Relaxed surfaces of CaUO4 (R-3m)

Miller indices refer to the conventional cell with roughly a = 3.9 Å, c = 17.7 Å. A slab's termination, or an adsorbate's site, needn't be the most stable one. Unless it was free, the lattice is the bulk crystal's, which may come from another functional.

A (01-12) slab (5 Ca, 20 O and 5 U atoms), relaxed in r2SCAN+rVV10:
30
Lattice="3.8617 0 0 0 6.2611 0 0 0 29.6321" pbc="T T F"
O 0 1.572 7.685
O 1.931 5.265 7.806
U 1.931 0.77 8.572
Ca 0 3.868 8.568
O 1.931 2.612 9.258
O 0 6.107 9.444
O 1.931 0.456 10.833
O 0 3.973 10.978
Ca 1.931 2.689 11.698
U 0 5.818 11.688
O 0 1.394 12.396
O 1.931 4.932 12.541
O 0 5.509 13.958
O 1.931 2.791 14.119
Ca 0 1.497 14.816
U 1.931 4.628 14.816
O 1.931 0.203 15.513
O 0 3.747 15.674
O 1.931 4.324 17.091
O 0 1.601 17.236
Ca 1.931 0.306 17.934
U 0 3.438 17.944
O 0 5.283 18.654
O 1.931 2.538 18.799
O 0 3.149 20.188
O 1.931 0.383 20.374
U 1.931 2.225 21.06
Ca 0 5.387 21.064
O 1.931 3.991 21.826
O 0 1.423 21.947

A (01-12) slab (7 Ca, 28 O and 7 U atoms), relaxed in r2SCAN+rVV10 with the first 10 atoms held:
42
Lattice="3.8617 0 0 0 6.2611 0 0 0 35.8824" pbc="T T F"
O 1.931 0.204 15.516
O 0 3.743 15.672
O 1.931 4.322 17.085
O 0 1.6 17.241
Ca 1.931 0.306 17.941
U 0 3.437 17.941
O 0 5.274 18.641
O 1.931 2.552 18.797
O 0 3.131 20.211
O 1.931 0.409 20.366
O 0 1.572 7.685
O 1.931 5.265 7.806
U 1.931 0.77 8.572
Ca 0 3.868 8.568
O 1.931 2.612 9.258
O 0 6.107 9.444
O 1.931 0.456 10.833
O 0 3.973 10.978
Ca 1.931 2.689 11.698
U 0 5.818 11.688
O 0 1.394 12.396
O 1.931 4.932 12.541
O 0 5.509 13.958
O 1.931 2.791 14.119
Ca 0 1.497 14.816
U 1.931 4.628 14.816
U 1.931 2.246 21.066
Ca 0 5.377 21.066
O 1.931 4.083 21.764
O 0 1.365 21.924
O 1.931 1.942 23.341
O 0 5.48 23.487
U 0 1.056 24.195
Ca 1.931 4.185 24.184
O 0 2.901 24.904
O 1.931 0.157 25.049
O 0 0.767 26.438
O 1.931 4.262 26.624
Ca 0 3.006 27.314
U 1.931 6.104 27.311
O 1.931 1.61 28.076
O 0 5.302 28.197
